Relaxed structures from a DFT study of an adlayer of atomic Al on Al/Sc-terminated Al3Sc(111)

They can include metastable forms and reference structures, such as a clean host or a free molecule. Learned potentials proposed many of the starting structures, and made any amorphous part.

A slab (Al49Sc16), relaxed in rev-vdW-DF2 with the first 32 atoms held:
65
Lattice="11.5808 0 0 -5.7904 10.0292 0 0 0 25" pbc="T T F"
Sc 0 0 6
Al 2.895 0 6
Sc 5.79 0 6
Al 8.686 0 6
Al -1.448 2.507 6
Al 1.448 2.507 6
Al 4.343 2.507 6
Al 7.238 2.507 6
Sc -2.895 5.015 6
Al 0 5.015 6
Sc 2.895 5.015 6
Al 5.79 5.015 6
Al -4.343 7.522 6
Al -1.448 7.522 6
Al 1.448 7.522 6
Al 4.343 7.522 6
Al 1.448 0.836 8.364
Al 4.343 0.836 8.364
Al 7.238 0.836 8.364
Al 10.133 0.836 8.364
Sc 0 3.343 8.364
Al 2.895 3.343 8.364
Sc 5.79 3.343 8.364
Al 8.686 3.343 8.364
Al -1.448 5.85 8.364
Al 1.448 5.85 8.364
Al 4.343 5.85 8.364
Al 7.238 5.85 8.364
Sc -2.895 8.358 8.364
Al 0 8.358 8.364
Sc 2.895 8.358 8.364
Al 5.79 8.358 8.364
Sc 2.897 1.675 10.695
Sc 8.68 1.675 10.697
Sc 5.788 6.683 10.695
Al -0.003 1.71 10.774
Al 5.786 1.701 10.787
Al -1.45 4.165 10.758
Al 1.442 4.165 10.756
Al 4.357 4.171 10.783
Al 7.21 4.168 10.787
Al -2.911 6.705 10.764
Sc -0.003 6.688 10.814
Al 2.904 6.697 10.756
Al -4.314 9.177 10.772
Al -1.472 9.198 10.764
Al 1.458 9.202 10.758
Al 4.308 9.177 10.774
Sc 11.578 0.001 13.045
Al -0.007 4.765 13.13
Sc -2.871 5.031 13.107
Sc 2.86 5.035 13.116
Al -1.66 7.645 13.146
Al 1.66 7.654 13.13
Sc -0.001 10.002 13.107
Al 2.862 0.032 13.232
Al 8.703 0.036 13.239
Al 1.468 2.462 13.242
Al 4.36 2.529 13.245
Al 10.11 2.474 13.238
Al 5.781 4.99 13.245
Al 4.392 7.527 13.242
Al 7.194 7.535 13.232
Al 7.215 2.522 13.254
Al 0.018 6.676 14.896

A slab (Al49Sc16), relaxed in rev-vdW-DF2 with the first 32 atoms held:
65
Lattice="11.5808 0 0 -5.7904 10.0292 0 0 0 25" pbc="T T F"
Sc 0 0 6
Al 2.895 0 6
Sc 5.79 0 6
Al 8.686 0 6
Al -1.448 2.507 6
Al 1.448 2.507 6
Al 4.343 2.507 6
Al 7.238 2.507 6
Sc -2.895 5.015 6
Al 0 5.015 6
Sc 2.895 5.015 6
Al 5.79 5.015 6
Al -4.343 7.522 6
Al -1.448 7.522 6
Al 1.448 7.522 6
Al 4.343 7.522 6
Al 1.448 0.836 8.364
Al 4.343 0.836 8.364
Al 7.238 0.836 8.364
Al 10.133 0.836 8.364
Sc 0 3.343 8.364
Al 2.895 3.343 8.364
Sc 5.79 3.343 8.364
Al 8.686 3.343 8.364
Al -1.448 5.85 8.364
Al 1.448 5.85 8.364
Al 4.343 5.85 8.364
Al 7.238 5.85 8.364
Sc -2.895 8.358 8.364
Al 0 8.358 8.364
Sc 2.895 8.358 8.364
Al 5.79 8.358 8.364
Sc 2.889 1.672 10.719
Sc 8.685 1.672 10.72
Al 4.348 4.176 10.749
Sc -0.003 6.688 10.715
Sc 5.787 6.691 10.719
Al -0.003 1.709 10.773
Al 5.787 1.687 10.753
Al -1.426 4.173 10.768
Al 1.415 4.169 10.776
Al 7.223 4.174 10.753
Al -2.893 6.717 10.77
Al 2.887 6.72 10.776
Al -4.32 9.18 10.77
Al -1.473 9.176 10.77
Al 1.464 9.178 10.768
Al 4.309 9.178 10.773
Sc 5.787 0.016 13.087
Sc 11.577 0.002 13.061
Sc 2.909 5.007 13.094
Sc 8.67 5.009 13.087
Al -1.411 2.531 13.226
Al 1.411 2.519 13.243
Al 4.294 2.486 13.157
Al 7.288 2.478 13.177
Al 5.785 5.068 13.157
Al 4.315 7.548 13.243
Al -4.316 7.551 13.228
Al -2.907 9.991 13.228
Al 2.893 9.986 13.226
Al -0.007 5 13.25
Al -1.46 7.529 13.253
Al 1.458 7.535 13.25
Al 5.764 3.358 15.246

A slab (Al52Sc16), relaxed in rev-vdW-DF2 with the first 32 atoms held:
68
Lattice="11.5808 0 0 -5.7904 10.0292 0 0 0 25" pbc="T T F"
Sc 0 0 6
Al 2.895 0 6
Sc 5.79 0 6
Al 8.686 0 6
Al -1.448 2.507 6
Al 1.448 2.507 6
Al 4.343 2.507 6
Al 7.238 2.507 6
Sc -2.895 5.015 6
Al 0 5.015 6
Sc 2.895 5.015 6
Al 5.79 5.015 6
Al -4.343 7.522 6
Al -1.448 7.522 6
Al 1.448 7.522 6
Al 4.343 7.522 6
Al 1.448 0.836 8.364
Al 4.343 0.836 8.364
Al 7.238 0.836 8.364
Al 10.133 0.836 8.364
Sc 0 3.343 8.364
Al 2.895 3.343 8.364
Sc 5.79 3.343 8.364
Al 8.686 3.343 8.364
Al -1.448 5.85 8.364
Al 1.448 5.85 8.364
Al 4.343 5.85 8.364
Al 7.238 5.85 8.364
Sc -2.895 8.358 8.364
Al 0 8.358 8.364
Sc 2.895 8.358 8.364
Al 5.79 8.358 8.364
Sc 2.895 1.672 10.715
Sc 8.685 1.68 10.73
Sc -0.008 6.682 10.731
Al 2.876 6.694 10.733
Sc 5.795 6.683 10.732
Al 1.464 9.184 10.748
Al 4.327 9.206 10.733
Al 0.002 1.7 10.779
Al 5.788 1.701 10.778
Al -1.433 4.17 10.784
Al 1.424 4.162 10.779
Al 4.348 4.161 10.761
Al 7.229 4.168 10.769
Al -2.891 6.699 10.769
Al -4.325 9.198 10.761
Al -1.475 9.18 10.779
Al 4.214 7.597 12.993
Al 8.686 0.078 13.146
Sc 2.905 5.017 13.114
Sc 8.662 5.028 13.112
Al 1.38 7.484 13.146
Sc 0.015 10.021 13.094
Sc 5.793 10.02 13.114
Al -1.421 2.549 13.242
Al 5.776 4.874 13.153
Al -0.022 4.971 13.242
Al -4.23 7.604 13.155
Al 2.907 0.009 13.265
Al 1.429 2.518 13.276
Al 4.341 2.493 13.265
Al 7.224 2.516 13.252
Al -1.462 7.529 13.252
Al 5.64 6.768 15.11
Al 1.516 9.156 15.307
Al 2.877 6.757 15.374
Al 4.275 9.171 15.375

A slab (Al52Sc16), relaxed in rev-vdW-DF2 with the first 32 atoms held:
68
Lattice="11.5808 0 0 -5.7904 10.0292 0 0 0 25" pbc="T T F"
Sc 0 0 6
Al 2.895 0 6
Sc 5.79 0 6
Al 8.686 0 6
Al -1.448 2.507 6
Al 1.448 2.507 6
Al 4.343 2.507 6
Al 7.238 2.507 6
Sc -2.895 5.015 6
Al 0 5.015 6
Sc 2.895 5.015 6
Al 5.79 5.015 6
Al -4.343 7.522 6
Al -1.448 7.522 6
Al 1.448 7.522 6
Al 4.343 7.522 6
Al 1.448 0.836 8.364
Al 4.343 0.836 8.364
Al 7.238 0.836 8.364
Al 10.133 0.836 8.364
Sc 0 3.343 8.364
Al 2.895 3.343 8.364
Sc 5.79 3.343 8.364
Al 8.686 3.343 8.364
Al -1.448 5.85 8.364
Al 1.448 5.85 8.364
Al 4.343 5.85 8.364
Al 7.238 5.85 8.364
Sc -2.895 8.358 8.364
Al 0 8.358 8.364
Sc 2.895 8.358 8.364
Al 5.79 8.358 8.364
Al 5.787 1.648 10.697
Sc 2.859 1.652 10.743
Sc 8.712 1.656 10.729
Al 4.317 4.194 10.696
Al 7.257 4.194 10.697
Sc -0.003 6.688 10.695
Sc 5.789 6.727 10.743
Al -0.006 1.68 10.767
Al -1.428 4.181 10.807
Al 1.418 4.182 10.807
Al -2.889 6.707 10.808
Al 2.877 6.71 10.807
Al -4.334 9.188 10.77
Al -1.463 9.177 10.808
Al 1.455 9.175 10.808
Al 4.332 9.194 10.767
Al 4.422 2.561 12.888
Al 7.163 2.55 12.882
Al 5.784 4.919 12.888
Sc 11.573 0.004 13.111
Sc 5.785 0.058 13.177
Al -0.02 5.032 13.25
Sc 2.934 4.992 13.178
Sc 8.633 4.99 13.177
Al -1.432 7.513 13.248
Al 1.423 7.531 13.249
Al -1.396 2.556 13.268
Al 1.367 2.559 13.251
Al -4.269 7.567 13.271
Al 4.258 7.566 13.251
Al -2.898 9.943 13.271
Al 2.879 9.961 13.268
Al 3.255 1.879 15.126
Al 5.79 6.27 15.126
Al 8.298 1.896 15.15
Al 5.797 3.339 15.167

A slab (Al52Sc16), relaxed in rev-vdW-DF2 with the first 32 atoms held:
68
Lattice="11.5808 0 0 -5.7904 10.0292 0 0 0 25" pbc="T T F"
Sc 0 0 6
Al 2.895 0 6
Sc 5.79 0 6
Al 8.686 0 6
Al -1.448 2.507 6
Al 1.448 2.507 6
Al 4.343 2.507 6
Al 7.238 2.507 6
Sc -2.895 5.015 6
Al 0 5.015 6
Sc 2.895 5.015 6
Al 5.79 5.015 6
Al -4.343 7.522 6
Al -1.448 7.522 6
Al 1.448 7.522 6
Al 4.343 7.522 6
Al 1.448 0.836 8.364
Al 4.343 0.836 8.364
Al 7.238 0.836 8.364
Al 10.133 0.836 8.364
Sc 0 3.343 8.364
Al 2.895 3.343 8.364
Sc 5.79 3.343 8.364
Al 8.686 3.343 8.364
Al -1.448 5.85 8.364
Al 1.448 5.85 8.364
Al 4.343 5.85 8.364
Al 7.238 5.85 8.364
Sc -2.895 8.358 8.364
Al 0 8.358 8.364
Sc 2.895 8.358 8.364
Al 5.79 8.358 8.364
Sc 2.897 1.681 10.728
Sc 8.682 1.693 10.746
Al -2.883 6.686 10.735
Al 2.872 6.687 10.734
Sc 5.79 6.667 10.681
Al -4.342 9.216 10.742
Al 1.428 9.184 10.729
Al 4.351 9.204 10.697
Al 0.001 1.689 10.795
Al 5.783 1.709 10.789
Al -1.434 4.182 10.779
Al 1.414 4.165 10.789
Al 4.357 4.16 10.779
Al 7.233 4.178 10.77
Sc -0.008 6.689 10.775
Al -1.467 9.194 10.794
Al -4.32 7.54 12.921
Al 4.303 7.502 12.933
Al 2.875 9.892 12.905
Sc 5.823 0.025 13.138
Sc 2.891 5.03 13.101
Sc -2.903 5.059 13.14
Al 1.441 2.529 13.244
Al 7.169 2.576 13.249
Sc 5.751 9.988 13.185
Al 2.889 0.062 13.259
Al 4.343 2.548 13.252
Al -1.358 2.58 13.251
Al 0.007 4.987 13.258
Al 5.771 5.01 13.297
Al 1.439 7.511 13.325
Al -1.453 7.551 13.285
Al 8.739 1.292 15.097
Al 5.782 7.128 15.177
Al 3.26 8.498 15.243
Al -3.272 8.266 15.275

A slab (Al52Sc16), relaxed in rev-vdW-DF2 with the first 32 atoms held:
68
Lattice="11.5808 0 0 -5.7904 10.0292 0 0 0 25" pbc="T T F"
Sc 0 0 6
Al 2.895 0 6
Sc 5.79 0 6
Al 8.686 0 6
Al -1.448 2.507 6
Al 1.448 2.507 6
Al 4.343 2.507 6
Al 7.238 2.507 6
Sc -2.895 5.015 6
Al 0 5.015 6
Sc 2.895 5.015 6
Al 5.79 5.015 6
Al -4.343 7.522 6
Al -1.448 7.522 6
Al 1.448 7.522 6
Al 4.343 7.522 6
Al 1.448 0.836 8.364
Al 4.343 0.836 8.364
Al 7.238 0.836 8.364
Al 10.133 0.836 8.364
Sc 0 3.343 8.364
Al 2.895 3.343 8.364
Sc 5.79 3.343 8.364
Al 8.686 3.343 8.364
Al -1.448 5.85 8.364
Al 1.448 5.85 8.364
Al 4.343 5.85 8.364
Al 7.238 5.85 8.364
Sc -2.895 8.358 8.364
Al 0 8.358 8.364
Sc 2.895 8.358 8.364
Al 5.79 8.358 8.364
Sc 2.888 1.676 10.697
Al 5.772 1.697 10.75
Sc 0.002 6.693 10.748
Al 2.877 6.684 10.721
Sc 5.818 6.677 10.701
Al 4.357 9.207 10.713
Al 0.003 1.679 10.787
Sc 8.687 1.673 10.763
Al -1.434 4.183 10.789
Al 1.416 4.167 10.802
Al 4.342 4.155 10.758
Al 7.239 4.175 10.761
Al -2.88 6.691 10.782
Al -4.323 9.208 10.772
Al -1.474 9.185 10.775
Al 1.468 9.171 10.763
Al 4.312 7.527 12.861
Sc 5.783 0.017 13.077
Al 7.094 2.557 13.1
Al 5.732 4.877 13.12
Sc 2.897 5.054 13.117
Al 2.867 9.889 13.086
Al 4.288 2.511 13.244
Al -1.335 2.568 13.214
Sc 8.649 5.007 13.164
Al -1.462 7.538 13.248
Al -4.196 7.635 13.155
Sc 5.747 10.002 13.171
Al 2.883 0.03 13.258
Al 1.455 2.52 13.27
Al -0.009 5.008 13.286
Al 1.407 7.52 13.298
Al 5.768 6.715 15.034
Al 8.602 1.625 15.111
Al 3.442 7.923 15.289
Al 1.295 9.378 15.498

A slab (Al54Sc16), relaxed in rev-vdW-DF2 with the first 32 atoms held:
70
Lattice="11.5808 0 0 -5.7904 10.0292 0 0 0 25" pbc="T T F"
Sc 0 0 6
Al 2.895 0 6
Sc 5.79 0 6
Al 8.686 0 6
Al -1.448 2.507 6
Al 1.448 2.507 6
Al 4.343 2.507 6
Al 7.238 2.507 6
Sc -2.895 5.015 6
Al 0 5.015 6
Sc 2.895 5.015 6
Al 5.79 5.015 6
Al -4.343 7.522 6
Al -1.448 7.522 6
Al 1.448 7.522 6
Al 4.343 7.522 6
Al 1.448 0.836 8.364
Al 4.343 0.836 8.364
Al 7.238 0.836 8.364
Al 10.133 0.836 8.364
Sc 0 3.343 8.364
Al 2.895 3.343 8.364
Sc 5.79 3.343 8.364
Al 8.686 3.343 8.364
Al -1.448 5.85 8.364
Al 1.448 5.85 8.364
Al 4.343 5.85 8.364
Al 7.238 5.85 8.364
Sc -2.895 8.358 8.364
Al 0 8.358 8.364
Sc 2.895 8.358 8.364
Al 5.79 8.358 8.364
Sc 2.892 1.676 10.749
Sc 8.685 1.667 10.735
Al -2.892 6.689 10.738
Sc -0.006 6.686 10.742
Al 2.88 6.686 10.74
Sc 5.788 6.685 10.726
Al -4.322 9.206 10.723
Al 4.315 9.186 10.738
Al -0.005 1.704 10.752
Al 5.789 1.704 10.776
Al -1.437 4.164 10.785
Al 1.416 4.163 10.774
Al 4.345 4.161 10.751
Al 7.227 4.158 10.775
Al -1.472 9.187 10.758
Al 1.47 9.171 10.757
Al -4.253 7.594 13.023
Sc -0.005 0.023 13.063
Sc 2.897 5.011 13.092
Sc 8.657 5.035 13.144
Al -1.427 7.494 13.127
Al 4.32 7.507 13.08
Sc 0.036 10.01 13.103
Al 2.91 0.092 13.25
Al 8.717 0.094 13.202
Al 1.424 2.561 13.246
Al 5.777 4.896 13.165
Al 1.456 7.462 13.168
Al 4.363 2.528 13.261
Al 7.231 2.522 13.266
Al -1.428 2.562 13.273
Al 0 4.974 13.256
Al 6.095 6.553 15.24
Al 4.36 8.947 15.407
Al -4.407 9.091 15.355
Al -1.362 9.075 15.364
Al 1.619 9.11 15.356
Al -2.789 6.774 15.486

A slab (Al54Sc16), relaxed in rev-vdW-DF2 with the first 32 atoms held:
70
Lattice="11.5808 0 0 -5.7904 10.0292 0 0 0 25" pbc="T T F"
Sc 0 0 6
Al 2.895 0 6
Sc 5.79 0 6
Al 8.686 0 6
Al -1.448 2.507 6
Al 1.448 2.507 6
Al 4.343 2.507 6
Al 7.238 2.507 6
Sc -2.895 5.015 6
Al 0 5.015 6
Sc 2.895 5.015 6
Al 5.79 5.015 6
Al -4.343 7.522 6
Al -1.448 7.522 6
Al 1.448 7.522 6
Al 4.343 7.522 6
Al 1.448 0.836 8.364
Al 4.343 0.836 8.364
Al 7.238 0.836 8.364
Al 10.133 0.836 8.364
Sc 0 3.343 8.364
Al 2.895 3.343 8.364
Sc 5.79 3.343 8.364
Al 8.686 3.343 8.364
Al -1.448 5.85 8.364
Al 1.448 5.85 8.364
Al 4.343 5.85 8.364
Al 7.238 5.85 8.364
Sc -2.895 8.358 8.364
Al 0 8.358 8.364
Sc 2.895 8.358 8.364
Al 5.79 8.358 8.364
Al -1.43 4.169 10.741
Al 4.347 4.153 10.746
Al 7.227 4.156 10.747
Al -2.881 6.707 10.746
Al 2.869 6.712 10.748
Sc 5.787 6.688 10.682
Al -4.319 9.202 10.746
Al 4.307 9.204 10.748
Al -0.005 1.704 10.752
Sc 2.889 1.675 10.774
Al 5.782 1.696 10.778
Sc 8.677 1.673 10.772
Al 1.417 4.167 10.752
Sc -0.005 6.693 10.772
Al -1.473 9.188 10.778
Al 1.46 9.187 10.771
Al 5.784 5.062 13.015
Al 4.379 7.501 13.012
Al 7.194 7.504 13.015
Sc -0.003 0.021 13.079
Sc 5.789 0.001 13.094
Sc -2.885 5.008 13.076
Sc 2.875 5.007 13.079
Al -1.4 2.54 13.214
Al 1.392 2.539 13.22
Al -0.004 4.957 13.214
Al 2.909 0.023 13.322
Al 8.663 0.013 13.307
Al 4.33 2.484 13.322
Al 7.247 2.482 13.301
Al -1.421 7.527 13.301
Al 1.425 7.535 13.307
Al 4.493 4.384 15.33
Al 7.078 4.379 15.328
Al -3.149 6.724 15.328
Al 3.138 6.725 15.33
Al -4.444 8.96 15.33
Al 4.431 8.964 15.33

A slab (Al54Sc16), relaxed in rev-vdW-DF2 with the first 32 atoms held:
70
Lattice="11.5808 0 0 -5.7904 10.0292 0 0 0 25" pbc="T T F"
Sc 0 0 6
Al 2.895 0 6
Sc 5.79 0 6
Al 8.686 0 6
Al -1.448 2.507 6
Al 1.448 2.507 6
Al 4.343 2.507 6
Al 7.238 2.507 6
Sc -2.895 5.015 6
Al 0 5.015 6
Sc 2.895 5.015 6
Al 5.79 5.015 6
Al -4.343 7.522 6
Al -1.448 7.522 6
Al 1.448 7.522 6
Al 4.343 7.522 6
Al 1.448 0.836 8.364
Al 4.343 0.836 8.364
Al 7.238 0.836 8.364
Al 10.133 0.836 8.364
Sc 0 3.343 8.364
Al 2.895 3.343 8.364
Sc 5.79 3.343 8.364
Al 8.686 3.343 8.364
Al -1.448 5.85 8.364
Al 1.448 5.85 8.364
Al 4.343 5.85 8.364
Al 7.238 5.85 8.364
Sc -2.895 8.358 8.364
Al 0 8.358 8.364
Sc 2.895 8.358 8.364
Al 5.79 8.358 8.364
Sc 2.893 1.683 10.726
Al 5.782 1.669 10.745
Sc 8.713 1.68 10.688
Al 7.246 4.184 10.744
Sc -0.012 6.691 10.724
Sc 5.798 6.685 10.728
Al 1.429 9.17 10.727
Al 4.371 9.202 10.7
Al 0.02 1.705 10.789
Al -1.424 4.196 10.777
Al 1.424 4.173 10.8
Al 4.357 4.162 10.769
Al -2.892 6.717 10.799
Al 2.875 6.702 10.764
Al -4.327 9.214 10.773
Al -1.477 9.196 10.796
Al 2.882 9.939 12.893
Al 7.227 2.485 12.992
Al 4.309 7.552 13.025
Al 5.792 5.008 13.135
Sc 11.527 0.008 13.155
Al 1.438 2.493 13.241
Al 4.321 2.454 13.181
Al -1.348 2.581 13.218
Sc 2.924 5.007 13.166
Sc 8.66 5.016 13.158
Al 1.358 7.447 13.215
Al -4.319 7.568 13.201
Sc 0.041 10.008 13.157
Al -0.003 4.986 13.277
Al -1.476 7.548 13.252
Al -2.903 10.012 13.288
Al 8.717 1.324 15.149
Al 2.797 8.58 15.213
Al 4.562 3.936 15.391
Al 7.062 6.036 15.417
Al 7.197 3.456 15.484
Al 4.438 6.521 15.506

A slab (Al54Sc16), relaxed in rev-vdW-DF2 with the first 32 atoms held:
70
Lattice="11.5808 0 0 -5.7904 10.0292 0 0 0 25" pbc="T T F"
Sc 0 0 6
Al 2.895 0 6
Sc 5.79 0 6
Al 8.686 0 6
Al -1.448 2.507 6
Al 1.448 2.507 6
Al 4.343 2.507 6
Al 7.238 2.507 6
Sc -2.895 5.015 6
Al 0 5.015 6
Sc 2.895 5.015 6
Al 5.79 5.015 6
Al -4.343 7.522 6
Al -1.448 7.522 6
Al 1.448 7.522 6
Al 4.343 7.522 6
Al 1.448 0.836 8.364
Al 4.343 0.836 8.364
Al 7.238 0.836 8.364
Al 10.133 0.836 8.364
Sc 0 3.343 8.364
Al 2.895 3.343 8.364
Sc 5.79 3.343 8.364
Al 8.686 3.343 8.364
Al -1.448 5.85 8.364
Al 1.448 5.85 8.364
Al 4.343 5.85 8.364
Al 7.238 5.85 8.364
Sc -2.895 8.358 8.364
Al 0 8.358 8.364
Sc 2.895 8.358 8.364
Al 5.79 8.358 8.364
Al -0.005 1.656 10.724
Sc 2.893 1.666 10.734
Al 5.785 1.656 10.724
Sc 8.683 1.666 10.734
Al -1.426 4.177 10.747
Al 1.42 4.176 10.745
Al 4.364 4.177 10.747
Al 7.211 4.176 10.745
Sc -0.005 6.688 10.733
Sc 5.786 6.688 10.733
Al -2.9 6.717 10.778
Al 2.89 6.717 10.778
Al -4.337 9.173 10.776
Al -1.459 9.18 10.777
Al 1.453 9.173 10.776
Al 4.331 9.18 10.777
Al 1.369 2.549 13.042
Al 7.159 2.549 13.042
Al -1.376 2.558 13.044
Al 4.414 2.558 13.044
Sc -0.011 0.018 13.137
Sc 5.779 0.018 13.137
Sc 2.893 5.01 13.093
Sc 8.684 5.01 13.093
Al -0.003 5.08 13.209
Al 5.788 5.08 13.209
Al -2.905 9.897 13.198
Al 2.886 9.898 13.198
Al -4.346 7.542 13.274
Al -1.452 7.545 13.261
Al 1.444 7.542 13.274
Al 4.338 7.545 13.261
Al 2.907 1.697 15.151
Al 8.697 1.697 15.151
Al -1.401 4.019 15.407
Al 1.407 4.014 15.415
Al 4.389 4.019 15.407
Al 7.197 4.014 15.415

A slab (Al56Sc16), relaxed in rev-vdW-DF2 with the first 32 atoms held:
72
Lattice="11.5808 0 0 -5.7904 10.0292 0 0 0 25" pbc="T T F"
Sc 0 0 6
Al 2.895 0 6
Sc 5.79 0 6
Al 8.686 0 6
Al -1.448 2.507 6
Al 1.448 2.507 6
Al 4.343 2.507 6
Al 7.238 2.507 6
Sc -2.895 5.015 6
Al 0 5.015 6
Sc 2.895 5.015 6
Al 5.79 5.015 6
Al -4.343 7.522 6
Al -1.448 7.522 6
Al 1.448 7.522 6
Al 4.343 7.522 6
Al 1.448 0.836 8.364
Al 4.343 0.836 8.364
Al 7.238 0.836 8.364
Al 10.133 0.836 8.364
Sc 0 3.343 8.364
Al 2.895 3.343 8.364
Sc 5.79 3.343 8.364
Al 8.686 3.343 8.364
Al -1.448 5.85 8.364
Al 1.448 5.85 8.364
Al 4.343 5.85 8.364
Al 7.238 5.85 8.364
Sc -2.895 8.358 8.364
Al 0 8.358 8.364
Sc 2.895 8.358 8.364
Al 5.79 8.358 8.364
Al -0.006 1.699 10.748
Al 5.784 1.695 10.743
Al -1.424 4.158 10.736
Al 1.413 4.157 10.743
Al 4.354 4.151 10.741
Al 7.218 4.152 10.741
Al -2.895 6.701 10.723
Sc -0.005 6.69 10.748
Al 2.882 6.702 10.724
Sc 5.784 6.708 10.711
Al -4.316 9.198 10.748
Al 4.304 9.2 10.749
Sc 2.896 1.674 10.819
Sc 8.671 1.674 10.816
Al -1.476 9.191 10.756
Al 1.467 9.191 10.756
Sc 2.88 4.996 13.045
Al 5.784 5.047 13.008
Sc 8.69 4.998 13.04
Sc -0.007 0.031 13.071
Sc 5.785 0.028 13.084
Al -1.427 7.469 13.135
Al 1.412 7.474 13.139
Al 4.355 7.496 13.087
Al 7.212 7.498 13.088
Al -0.006 4.955 13.219
Al 8.679 0.11 13.339
Al -1.4 2.561 13.251
Al 1.384 2.563 13.254
Al 7.214 2.56 13.326
Al 2.883 0.113 13.362
Al 4.362 2.56 13.351
Al -2.921 6.769 15.336
Al 2.894 6.769 15.331
Al -4.441 8.98 15.34
Al 4.403 8.995 15.334
Al 4.49 4.608 15.355
Al 7.081 4.594 15.352
Al -1.383 8.984 15.362
Al 1.38 8.997 15.355

A slab (Al56Sc16), relaxed in rev-vdW-DF2 with the first 32 atoms held:
72
Lattice="11.5808 0 0 -5.7904 10.0292 0 0 0 25" pbc="T T F"
Sc 0 0 6
Al 2.895 0 6
Sc 5.79 0 6
Al 8.686 0 6
Al -1.448 2.507 6
Al 1.448 2.507 6
Al 4.343 2.507 6
Al 7.238 2.507 6
Sc -2.895 5.015 6
Al 0 5.015 6
Sc 2.895 5.015 6
Al 5.79 5.015 6
Al -4.343 7.522 6
Al -1.448 7.522 6
Al 1.448 7.522 6
Al 4.343 7.522 6
Al 1.448 0.836 8.364
Al 4.343 0.836 8.364
Al 7.238 0.836 8.364
Al 10.133 0.836 8.364
Sc 0 3.343 8.364
Al 2.895 3.343 8.364
Sc 5.79 3.343 8.364
Al 8.686 3.343 8.364
Al -1.448 5.85 8.364
Al 1.448 5.85 8.364
Al 4.343 5.85 8.364
Al 7.238 5.85 8.364
Sc -2.895 8.358 8.364
Al 0 8.358 8.364
Sc 2.895 8.358 8.364
Al 5.79 8.358 8.364
Al 5.78 1.689 10.728
Sc 8.701 1.684 10.717
Al 4.348 4.168 10.729
Al 7.242 4.184 10.734
Al 2.885 6.704 10.728
Sc 5.805 6.699 10.717
Al 1.453 9.183 10.729
Al 4.346 9.199 10.734
Al 0.014 1.699 10.777
Sc 2.903 1.684 10.769
Al -1.419 4.182 10.774
Al 1.422 4.171 10.765
Al -2.881 6.713 10.777
Sc 0.008 6.699 10.769
Al -4.314 9.197 10.774
Al -1.473 9.186 10.765
Al 7.221 2.516 13.027
Al 5.783 5 13.027
Al 4.326 7.531 13.027
Al 2.887 10.015 13.027
Sc 11.57 0 13.11
Sc 2.884 5.008 13.082
Sc 8.675 5.014 13.111
Sc -0.011 10.023 13.082
Al 1.407 2.52 13.242
Al -1.488 7.535 13.242
Al 4.286 2.481 13.324
Al -0.013 4.981 13.258
Al 1.391 7.496 13.322
Al -2.909 9.995 13.258
Al -1.414 2.532 13.361
Al -4.309 7.547 13.36
Al 9.852 0.616 15.395
Al 6.075 1.763 15.368
Al 8.345 3.229 15.399
Al 4.567 4.371 15.366
Al 6.956 5.633 15.395
Al 3.177 6.781 15.367
Al 5.453 8.242 15.399
Al 1.673 9.381 15.365

A slab (Al56Sc16), relaxed in rev-vdW-DF2 with the first 32 atoms held:
72
Lattice="11.5808 0 0 -5.7904 10.0292 0 0 0 25" pbc="T T F"
Sc 0 0 6
Al 2.895 0 6
Sc 5.79 0 6
Al 8.686 0 6
Al -1.448 2.507 6
Al 1.448 2.507 6
Al 4.343 2.507 6
Al 7.238 2.507 6
Sc -2.895 5.015 6
Al 0 5.015 6
Sc 2.895 5.015 6
Al 5.79 5.015 6
Al -4.343 7.522 6
Al -1.448 7.522 6
Al 1.448 7.522 6
Al 4.343 7.522 6
Al 1.448 0.836 8.364
Al 4.343 0.836 8.364
Al 7.238 0.836 8.364
Al 10.133 0.836 8.364
Sc 0 3.343 8.364
Al 2.895 3.343 8.364
Sc 5.79 3.343 8.364
Al 8.686 3.343 8.364
Al -1.448 5.85 8.364
Al 1.448 5.85 8.364
Al 4.343 5.85 8.364
Al 7.238 5.85 8.364
Sc -2.895 8.358 8.364
Al 0 8.358 8.364
Sc 2.895 8.358 8.364
Al 5.79 8.358 8.364
Sc 2.899 1.683 10.745
Al 5.782 1.697 10.736
Sc 8.691 1.678 10.738
Al 4.356 4.168 10.739
Al 7.244 4.187 10.726
Sc 0.004 6.697 10.745
Al 2.887 6.712 10.736
Sc 5.796 6.692 10.738
Al 1.461 9.183 10.739
Al 4.349 9.201 10.726
Al 0.015 1.692 10.77
Al -1.421 4.185 10.771
Al 1.418 4.169 10.77
Al -2.881 6.706 10.77
Al -4.316 9.2 10.771
Al -1.477 9.184 10.77
Sc 0.008 0.005 13.126
Sc 5.794 0.011 13.084
Al 7.218 2.556 13.077
Sc -2.887 5.02 13.126
Sc 2.899 5.026 13.084
Al 5.814 4.992 13.081
Al 4.322 7.571 13.077
Al 2.918 10.007 13.082
Al 1.422 2.515 13.235
Al 4.275 2.484 13.239
Al -1.361 2.558 13.222
Al -1.473 7.53 13.235
Al 1.379 7.498 13.239
Al -4.256 7.573 13.222
Al -0.008 4.993 13.252
Al -2.903 10.008 13.252
Al 8.748 1.726 15.336
Al 5.852 6.74 15.335
Al 5.933 1.743 15.361
Al 4.462 4.293 15.361
Al 3.037 6.757 15.361
Al 1.566 9.307 15.361
Al 7.242 4.198 15.483
Al 4.346 9.213 15.483
